Relaxed structures: TaPt8

Films of TaPt8 with (001) faces were cut to different thicknesses. Each has the bulk's composition, and bare surfaces. The in-plane lattice was held at the bulk's, and all atoms relaxed.

The (001) surface of TaPt8 (I4/mmm), 3.9 Å film, relaxed in r2SCAN:
18
Lattice="8.4041 0 0 0 8.4041 0 0 0 14.9561" pbc="T T F"
Pt 1.537 1.537 6.299
Pt 6.867 1.537 6.299
Pt 1.537 6.867 6.299
Pt 6.867 6.867 6.299
Pt 4.202 1.632 6.66
Pt 1.632 4.202 6.66
Pt 6.772 4.202 6.66
Pt 4.202 6.772 6.66
Ta 4.202 4.202 7.186
Ta 0 0 7.77
Pt 2.57 0 8.296
Pt 5.834 0 8.296
Pt 0 2.57 8.296
Pt 0 5.834 8.296
Pt 2.665 2.665 8.657
Pt 5.739 2.665 8.657
Pt 2.665 5.739 8.657
Pt 5.739 5.739 8.657

The (001) surface of TaPt8 (I4/mmm), 3.9 Å film, relaxed in PBEsol:
18
Lattice="8.353 0 0 0 8.353 0 0 0 14.9561" pbc="T T F"
Pt 1.47 1.47 6.395
Pt 6.883 1.47 6.395
Pt 1.47 6.883 6.395
Pt 6.883 6.883 6.395
Pt 4.176 1.545 6.61
Pt 1.545 4.176 6.61
Pt 6.808 4.176 6.61
Pt 4.176 6.808 6.61
Ta 4.176 4.176 6.993
Ta 0 0 7.963
Pt 2.632 0 8.346
Pt 5.721 0 8.346
Pt 0 2.632 8.346
Pt 0 5.721 8.346
Pt 2.706 2.706 8.561
Pt 5.647 2.706 8.561
Pt 2.706 5.647 8.561
Pt 5.647 5.647 8.561

The (001) surface of TaPt8 (I4/mmm), 5.9 Å film, relaxed in r2SCAN:
27
Lattice="8.4041 0 0 0 8.4041 0 0 0 16.9122" pbc="T T F"
Pt 1.371 1.371 6.498
Pt 7.033 1.371 6.498
Pt 1.371 7.033 6.498
Pt 7.033 7.033 6.498
Pt 4.202 1.486 6.569
Pt 1.486 4.202 6.569
Pt 6.918 4.202 6.569
Pt 4.202 6.918 6.569
Ta 4.202 4.202 6.669
Ta 0 0 8.456
Pt 2.729 0 8.456
Pt 5.675 0 8.456
Pt 0 2.729 8.456
Pt 2.802 2.802 8.456
Pt 5.602 2.802 8.456
Pt 2.802 5.602 8.456
Pt 5.602 5.602 8.456
Pt 0 5.675 8.456
Ta 4.202 4.202 10.243
Pt 4.202 1.486 10.343
Pt 1.486 4.202 10.343
Pt 6.918 4.202 10.343
Pt 4.202 6.918 10.343
Pt 1.371 1.371 10.414
Pt 7.033 1.371 10.414
Pt 1.371 7.033 10.414
Pt 7.033 7.033 10.414

The (001) surface of TaPt8 (I4/mmm), 5.9 Å film, relaxed in PBEsol:
27
Lattice="8.353 0 0 0 8.353 0 0 0 16.9122" pbc="T T F"
Pt 1.369 1.369 6.515
Pt 6.984 1.369 6.515
Pt 1.369 6.984 6.515
Pt 6.984 6.984 6.515
Pt 4.176 1.446 6.586
Pt 1.446 4.176 6.586
Ta 4.176 4.176 6.65
Pt 6.907 4.176 6.586
Pt 4.176 6.907 6.586
Ta 0 0 8.456
Pt 2.716 0 8.456
Pt 5.637 0 8.456
Pt 0 2.716 8.456
Pt 2.794 2.794 8.456
Pt 5.559 2.794 8.456
Pt 0 5.637 8.456
Pt 2.794 5.559 8.456
Pt 5.559 5.559 8.456
Pt 4.176 1.446 10.326
Pt 1.446 4.176 10.326
Ta 4.176 4.176 10.263
Pt 6.907 4.176 10.326
Pt 4.176 6.907 10.326
Pt 1.369 1.369 10.397
Pt 6.984 1.369 10.397
Pt 1.369 6.984 10.397
Pt 6.984 6.984 10.397

The (001) surface of TaPt8 (I4/mmm), 7.8 Å film, relaxed in r2SCAN:
36
Lattice="8.4041 0 0 0 8.4041 0 0 0 18.8683" pbc="T T F"
Pt 1.391 1.391 6.499
Pt 7.013 1.391 6.499
Pt 1.391 7.013 6.499
Pt 7.013 7.013 6.499
Pt 4.202 1.483 6.557
Pt 1.483 4.202 6.557
Pt 6.921 4.202 6.557
Pt 4.202 6.921 6.557
Ta 4.202 4.202 6.657
Ta 0 0 8.288
Pt 2.765 0 8.454
Pt 5.639 0 8.454
Pt 0 2.765 8.454
Pt 2.839 2.839 8.468
Pt 5.565 2.839 8.468
Pt 0 5.639 8.454
Pt 2.839 5.565 8.468
Pt 5.565 5.565 8.468
Pt 1.363 1.363 10.401
Pt 4.202 1.437 10.414
Pt 7.041 1.363 10.401
Pt 1.437 4.202 10.414
Pt 6.967 4.202 10.414
Pt 1.363 7.041 10.401
Pt 4.202 6.967 10.414
Pt 7.041 7.041 10.401
Ta 4.202 4.202 10.58
Ta 0 0 12.211
Pt 2.719 0 12.311
Pt 5.685 0 12.311
Pt 0 2.719 12.311
Pt 0 5.685 12.311
Pt 2.811 2.811 12.369
Pt 5.593 2.811 12.369
Pt 2.811 5.593 12.369
Pt 5.593 5.593 12.369

The (001) surface of TaPt8 (I4/mmm), 7.8 Å film, relaxed in PBEsol:
36
Lattice="8.353 0 0 0 8.353 0 0 0 18.8683" pbc="T T F"
Pt 1.385 1.385 6.519
Pt 6.968 1.385 6.519
Pt 1.385 6.968 6.519
Pt 6.968 6.968 6.519
Pt 4.176 1.451 6.575
Pt 1.451 4.176 6.575
Ta 4.176 4.176 6.647
Pt 6.902 4.176 6.575
Pt 4.176 6.902 6.575
Ta 0 0 8.316
Pt 2.749 0 8.462
Pt 5.604 0 8.462
Pt 0 2.749 8.462
Pt 2.819 2.819 8.465
Pt 5.534 2.819 8.465
Pt 2.819 5.534 8.465
Pt 5.534 5.534 8.465
Pt 0 5.604 8.462
Pt 1.357 1.357 10.403
Pt 4.176 1.428 10.407
Pt 6.996 1.357 10.403
Pt 1.428 4.176 10.407
Pt 6.925 4.176 10.407
Pt 4.176 6.925 10.407
Pt 1.357 6.996 10.403
Pt 6.996 6.996 10.403
Ta 4.176 4.176 10.553
Ta 0 0 12.221
Pt 2.726 0 12.293
Pt 5.627 0 12.293
Pt 0 2.726 12.293
Pt 2.792 2.792 12.35
Pt 5.561 2.792 12.35
Pt 0 5.627 12.293
Pt 2.792 5.561 12.35
Pt 5.561 5.561 12.35
